Relaxed surfaces of Mn3Rh2Ir2 (I4/mmm)

Miller indices refer to the conventional cell with roughly a = 2.7 Å, c = 25.7 Å. A slab's termination, or an adsorbate's site, needn't be the most stable one. Unless it was free, the lattice is the bulk crystal's, which may come from another functional.

A (107) slab with N added as an adsorbate (16 Ir, 24 Mn, 1 N and 16 Rh atoms, net moment 0.1 μB), relaxed in r2SCAN with the first 28 atoms held:
57
Lattice="5.4623 0 0 1.3748 15.9373 0 0 0 20.9409" pbc="T T F"
Mn 1.36 1.531 5.926
Mn 4.091 1.531 5.926
Mn 1.357 6.075 5.87
Mn 4.088 6.075 5.87
Mn 1.363 10.635 5.856
Mn 4.094 10.635 5.856
Ir 2.721 3.811 5.999
Ir 5.452 3.811 5.999
Ir 2.726 8.355 5.96
Ir 5.457 8.355 5.96
Rh 2.741 12.914 6.035
Rh 5.472 12.914 6.035
Rh 1.367 15.202 6.044
Rh 4.098 15.202 6.044
Mn 1.356 4.475 8.11
Mn 4.087 4.475 8.11
Ir 2.721 6.743 8.115
Ir 5.452 6.743 8.115
Mn 1.354 9.011 8.074
Mn 4.085 9.011 8.074
Rh 2.726 11.259 8.11
Rh 5.457 11.259 8.11
Ir 2.721 2.202 8.159
Ir 5.452 2.202 8.159
Rh 1.364 13.596 8.201
Rh 4.095 13.596 8.201
Mn 2.732 15.871 8.153
Mn 5.463 15.871 8.153
Ir 2.722 5.099 10.25
Rh 2.721 9.644 10.245
Rh 5.452 9.653 10.239
Ir 2.72 0.576 10.33
Ir 5.451 0.576 10.333
Mn 1.362 2.839 10.332
Mn 4.08 2.839 10.332
Ir 5.452 5.131 10.312
Mn 1.355 7.376 10.287
Mn 4.08 7.376 10.288
Rh 1.36 11.994 10.331
Rh 4.091 11.993 10.331
Mn 2.734 14.245 10.362
Mn 5.459 14.244 10.363
Ir 5.45 3.445 12.396
Rh 5.448 8.037 12.387
Rh 2.717 8.074 12.383
Rh 1.339 10.341 12.406
Rh 4.078 10.341 12.407
Ir 2.72 3.452 12.494
Mn 1.326 5.782 12.522
Mn 4.108 5.781 12.525
Ir 1.36 14.879 12.479
Ir 4.089 14.88 12.484
Mn 1.35 1.207 12.574
Mn 4.088 1.205 12.574
Mn 2.722 12.608 12.584
Mn 5.452 12.61 12.59
N 2.713 5.042 13.537

A (107) slab with N added as an adsorbate (16 Ir, 24 Mn, 1 N and 16 Rh atoms, net moment 1.5 μB), relaxed in r2SCAN with the first 28 atoms held:
57
Lattice="5.4623 0 0 1.3748 15.9373 0 0 0 20.9409" pbc="T T F"
Mn 1.36 1.531 5.926
Mn 4.091 1.531 5.926
Mn 1.357 6.075 5.87
Mn 4.088 6.075 5.87
Mn 1.363 10.635 5.856
Mn 4.094 10.635 5.856
Ir 2.721 3.811 5.999
Ir 5.452 3.811 5.999
Ir 2.726 8.355 5.96
Ir 5.457 8.355 5.96
Rh 2.741 12.914 6.035
Rh 5.472 12.914 6.035
Rh 1.367 15.202 6.044
Rh 4.098 15.202 6.044
Mn 1.356 4.475 8.11
Mn 4.087 4.475 8.11
Ir 2.721 6.743 8.115
Ir 5.452 6.743 8.115
Mn 1.354 9.011 8.074
Mn 4.085 9.011 8.074
Rh 2.726 11.259 8.11
Rh 5.457 11.259 8.11
Ir 2.721 2.202 8.159
Ir 5.452 2.202 8.159
Rh 1.364 13.596 8.201
Rh 4.095 13.596 8.201
Mn 2.732 15.871 8.153
Mn 5.463 15.871 8.153
Rh 2.736 9.653 10.235
Rh 5.444 9.651 10.24
Ir 2.722 0.571 10.326
Ir 5.45 0.566 10.331
Mn 1.353 2.833 10.328
Mn 4.086 2.835 10.33
Ir 2.72 5.103 10.284
Ir 5.452 5.102 10.283
Mn 1.35 7.377 10.285
Mn 4.083 7.368 10.282
Rh 1.348 11.981 10.303
Rh 4.084 12.015 10.391
Mn 2.729 14.239 10.355
Mn 5.463 14.235 10.365
Ir 2.716 3.49 12.44
Ir 5.45 3.489 12.441
Rh 2.723 8.013 12.379
Rh 5.445 8.002 12.387
Rh 4.071 10.296 12.401
Mn 4.081 5.747 12.521
Mn 1.349 5.765 12.519
Rh 1.35 10.259 12.463
Ir 1.362 14.914 12.463
Ir 4.082 14.888 12.466
Mn 1.356 1.237 12.575
Mn 4.079 1.234 12.577
Mn 2.734 12.624 12.581
Mn 5.429 12.647 12.602
N 1.353 11.809 13.514

A (107) slab with N added as an adsorbate (16 Ir, 24 Mn, 1 N and 16 Rh atoms, net moment 0.2 μB), relaxed in r2SCAN with the first 28 atoms held:
57
Lattice="5.4623 0 0 1.3748 15.9373 0 0 0 20.9409" pbc="T T F"
Mn 1.36 1.531 5.926
Mn 4.091 1.531 5.926
Mn 1.357 6.075 5.87
Mn 4.088 6.075 5.87
Mn 1.363 10.635 5.856
Mn 4.094 10.635 5.856
Ir 2.721 3.811 5.999
Ir 5.452 3.811 5.999
Ir 2.726 8.355 5.96
Ir 5.457 8.355 5.96
Rh 2.741 12.914 6.035
Rh 5.472 12.914 6.035
Rh 1.367 15.202 6.044
Rh 4.098 15.202 6.044
Mn 1.356 4.475 8.11
Mn 4.087 4.475 8.11
Ir 2.721 6.743 8.115
Ir 5.452 6.743 8.115
Mn 1.354 9.011 8.074
Mn 4.085 9.011 8.074
Rh 2.726 11.259 8.11
Rh 5.457 11.259 8.11
Ir 2.721 2.202 8.159
Ir 5.452 2.202 8.159
Rh 1.364 13.596 8.201
Rh 4.095 13.596 8.201
Mn 2.732 15.871 8.153
Mn 5.463 15.871 8.153
Rh 2.725 9.64 10.247
Rh 5.454 9.639 10.237
Ir 2.721 0.554 10.325
Ir 5.452 0.558 10.328
Mn 1.356 2.825 10.322
Mn 4.086 2.825 10.323
Ir 2.722 5.096 10.279
Ir 5.451 5.125 10.323
Mn 1.356 7.378 10.299
Mn 4.077 7.376 10.299
Rh 1.359 11.98 10.333
Rh 4.094 11.983 10.337
Mn 2.733 14.226 10.364
Mn 5.463 14.228 10.367
Ir 2.718 3.445 12.422
Ir 5.45 3.465 12.426
Rh 5.447 8.053 12.388
Rh 1.341 10.343 12.398
Rh 4.077 10.339 12.402
Mn 1.338 5.71 12.541
Mn 4.096 5.71 12.54
Rh 2.713 8.129 12.519
Ir 1.362 14.886 12.48
Ir 4.087 14.883 12.483
Mn 1.353 1.213 12.572
Mn 4.085 1.212 12.572
Mn 2.722 12.611 12.588
Mn 5.454 12.627 12.597
N 2.714 6.512 13.473

A (107) slab with O added as an adsorbate (16 Ir, 24 Mn, 1 O and 16 Rh atoms, net moment 0.3 μB), relaxed in r2SCAN with the first 28 atoms held:
57
Lattice="5.4623 0 0 1.3748 15.9373 0 0 0 20.9409" pbc="T T F"
Mn 1.36 1.531 5.926
Mn 4.091 1.531 5.926
Mn 1.357 6.075 5.87
Mn 4.088 6.075 5.87
Mn 1.363 10.635 5.856
Mn 4.094 10.635 5.856
Ir 2.721 3.811 5.999
Ir 5.452 3.811 5.999
Ir 2.726 8.355 5.96
Ir 5.457 8.355 5.96
Rh 2.741 12.914 6.035
Rh 5.472 12.914 6.035
Rh 1.367 15.202 6.044
Rh 4.098 15.202 6.044
Mn 1.356 4.475 8.11
Mn 4.087 4.475 8.11
Ir 2.721 6.743 8.115
Ir 5.452 6.743 8.115
Mn 1.354 9.011 8.074
Mn 4.085 9.011 8.074
Rh 2.726 11.259 8.11
Rh 5.457 11.259 8.11
Ir 2.721 2.202 8.159
Ir 5.452 2.202 8.159
Rh 1.364 13.596 8.201
Rh 4.095 13.596 8.201
Mn 2.732 15.871 8.153
Mn 5.463 15.871 8.153
Rh 2.723 9.638 10.244
Rh 5.452 9.637 10.232
Ir 2.722 0.547 10.324
Ir 5.452 0.553 10.327
Mn 1.357 2.823 10.322
Mn 4.085 2.822 10.323
Ir 2.722 5.091 10.266
Ir 5.451 5.128 10.339
Mn 1.36 7.374 10.295
Mn 4.075 7.375 10.296
Rh 1.366 11.977 10.334
Rh 4.092 11.977 10.339
Mn 2.732 14.224 10.363
Mn 5.463 14.223 10.367
Ir 2.719 3.434 12.416
Ir 5.451 3.463 12.423
Rh 5.449 8.041 12.383
Rh 1.334 10.324 12.398
Rh 4.078 10.32 12.399
Rh 2.712 8.095 12.47
Ir 1.362 14.879 12.48
Ir 4.087 14.876 12.482
Mn 1.353 1.209 12.571
Mn 4.087 1.206 12.572
Mn 1.348 5.72 12.558
Mn 4.085 5.721 12.556
Mn 2.725 12.599 12.585
Mn 5.458 12.615 12.592
O 2.714 6.432 13.623

A (107) slab with O added as an adsorbate (16 Ir, 24 Mn, 1 O and 16 Rh atoms, net moment 0.7 μB), relaxed in r2SCAN with the first 28 atoms held:
57
Lattice="5.4623 0 0 1.3748 15.9373 0 0 0 20.9409" pbc="T T F"
Mn 1.36 1.531 5.926
Mn 4.091 1.531 5.926
Mn 1.357 6.075 5.87
Mn 4.088 6.075 5.87
Mn 1.363 10.635 5.856
Mn 4.094 10.635 5.856
Ir 2.721 3.811 5.999
Ir 5.452 3.811 5.999
Ir 2.726 8.355 5.96
Ir 5.457 8.355 5.96
Rh 2.741 12.914 6.035
Rh 5.472 12.914 6.035
Rh 1.367 15.202 6.044
Rh 4.098 15.202 6.044
Mn 1.356 4.475 8.11
Mn 4.087 4.475 8.11
Ir 2.721 6.743 8.115
Ir 5.452 6.743 8.115
Mn 1.354 9.011 8.074
Mn 4.085 9.011 8.074
Rh 2.726 11.259 8.11
Rh 5.457 11.259 8.11
Ir 2.721 2.202 8.159
Ir 5.452 2.202 8.159
Rh 1.364 13.596 8.201
Rh 4.095 13.596 8.201
Mn 2.732 15.871 8.153
Mn 5.463 15.871 8.153
Rh 2.726 9.641 10.226
Rh 5.448 9.643 10.234
Ir 2.721 0.567 10.32
Ir 5.452 0.568 10.332
Mn 1.354 2.827 10.326
Mn 4.087 2.828 10.326
Ir 2.72 5.094 10.285
Ir 5.452 5.096 10.281
Mn 1.351 7.365 10.287
Mn 4.083 7.362 10.282
Rh 1.361 11.962 10.312
Rh 4.096 12.01 10.406
Mn 2.715 14.238 10.37
Mn 5.476 14.235 10.376
Ir 2.72 3.474 12.436
Ir 5.452 3.474 12.435
Rh 2.721 8.011 12.387
Rh 5.445 8.011 12.388
Rh 1.342 10.281 12.388
Rh 4.072 10.283 12.414
Ir 4.093 14.911 12.446
Mn 4.08 5.749 12.521
Mn 1.349 5.751 12.522
Ir 1.363 14.911 12.548
Mn 1.345 1.207 12.557
Mn 4.095 1.209 12.558
Mn 2.737 12.57 12.613
Mn 5.436 12.563 12.646
O 1.372 13.231 13.731

A (107) slab with O added as an adsorbate (16 Ir, 24 Mn, 1 O and 16 Rh atoms, net moment 1 μB), relaxed in r2SCAN with the first 28 atoms held:
57
Lattice="5.4623 0 0 1.3748 15.9373 0 0 0 20.9409" pbc="T T F"
Mn 1.36 1.531 5.926
Mn 4.091 1.531 5.926
Mn 1.357 6.075 5.87
Mn 4.088 6.075 5.87
Mn 1.363 10.635 5.856
Mn 4.094 10.635 5.856
Ir 2.721 3.811 5.999
Ir 5.452 3.811 5.999
Ir 2.726 8.355 5.96
Ir 5.457 8.355 5.96
Rh 2.741 12.914 6.035
Rh 5.472 12.914 6.035
Rh 1.367 15.202 6.044
Rh 4.098 15.202 6.044
Mn 1.356 4.475 8.11
Mn 4.087 4.475 8.11
Ir 2.721 6.743 8.115
Ir 5.452 6.743 8.115
Mn 1.354 9.011 8.074
Mn 4.085 9.011 8.074
Rh 2.726 11.259 8.11
Rh 5.457 11.259 8.11
Ir 2.721 2.202 8.159
Ir 5.452 2.202 8.159
Rh 1.364 13.596 8.201
Rh 4.095 13.596 8.201
Mn 2.732 15.871 8.153
Mn 5.463 15.871 8.153
Rh 2.728 9.653 10.226
Rh 5.455 9.651 10.23
Ir 2.721 0.572 10.325
Ir 5.45 0.569 10.327
Mn 1.354 2.835 10.329
Mn 4.085 2.836 10.33
Ir 2.721 5.104 10.281
Ir 5.451 5.102 10.282
Mn 1.349 7.375 10.28
Mn 4.081 7.373 10.284
Rh 1.352 11.976 10.31
Rh 4.082 12.021 10.4
Mn 2.727 14.238 10.352
Mn 5.463 14.233 10.362
Ir 2.718 3.495 12.441
Ir 5.45 3.494 12.441
Rh 2.717 8.024 12.381
Rh 5.454 8.02 12.381
Rh 4.072 10.283 12.393
Mn 1.347 5.769 12.512
Mn 4.078 5.762 12.521
Rh 1.345 10.285 12.465
Ir 1.363 14.923 12.455
Ir 4.082 14.889 12.462
Mn 1.358 1.241 12.575
Mn 4.079 1.235 12.577
Mn 2.733 12.611 12.607
Mn 5.432 12.639 12.633
O 1.352 11.896 13.665

A (107) slab (16 Ir, 24 Mn and 16 Rh atoms), relaxed in r2SCAN with the first 28 atoms held:
56
Lattice="5.4623 0 0 1.3748 15.9373 0 0 0 20.9409" pbc="T T F"
Mn 1.36 1.531 5.926
Mn 4.091 1.531 5.926
Mn 1.357 6.075 5.87
Mn 4.088 6.075 5.87
Mn 1.363 10.635 5.856
Mn 4.094 10.635 5.856
Ir 2.721 3.811 5.999
Ir 5.452 3.811 5.999
Ir 2.726 8.355 5.96
Ir 5.457 8.355 5.96
Rh 2.741 12.914 6.035
Rh 5.472 12.914 6.035
Rh 1.367 15.202 6.044
Rh 4.098 15.202 6.044
Mn 1.356 4.475 8.11
Mn 4.087 4.475 8.11
Ir 2.721 6.743 8.115
Ir 5.452 6.743 8.115
Mn 1.354 9.011 8.074
Mn 4.085 9.011 8.074
Rh 2.726 11.259 8.11
Rh 5.457 11.259 8.11
Ir 2.721 2.202 8.159
Ir 5.452 2.202 8.159
Rh 1.364 13.596 8.201
Rh 4.095 13.596 8.201
Mn 2.732 15.871 8.153
Mn 5.463 15.871 8.153
Rh 2.721 9.647 10.24
Rh 5.452 9.648 10.24
Ir 2.721 0.564 10.33
Ir 5.452 0.565 10.33
Mn 1.355 2.834 10.332
Mn 4.085 2.834 10.332
Ir 2.721 5.105 10.283
Ir 5.452 5.105 10.282
Mn 1.352 7.374 10.289
Mn 4.084 7.374 10.288
Rh 1.359 11.987 10.333
Rh 4.09 11.987 10.333
Mn 2.731 14.235 10.366
Mn 5.462 14.234 10.367
Ir 2.721 3.501 12.443
Ir 5.451 3.503 12.442
Rh 2.72 8.045 12.398
Rh 5.451 8.043 12.398
Rh 1.341 10.334 12.409
Rh 4.073 10.333 12.409
Mn 1.351 5.777 12.517
Mn 4.082 5.777 12.517
Ir 1.358 14.895 12.484
Ir 4.089 14.895 12.484
Mn 1.353 1.238 12.573
Mn 4.084 1.237 12.573
Mn 2.719 12.614 12.585
Mn 5.45 12.615 12.587
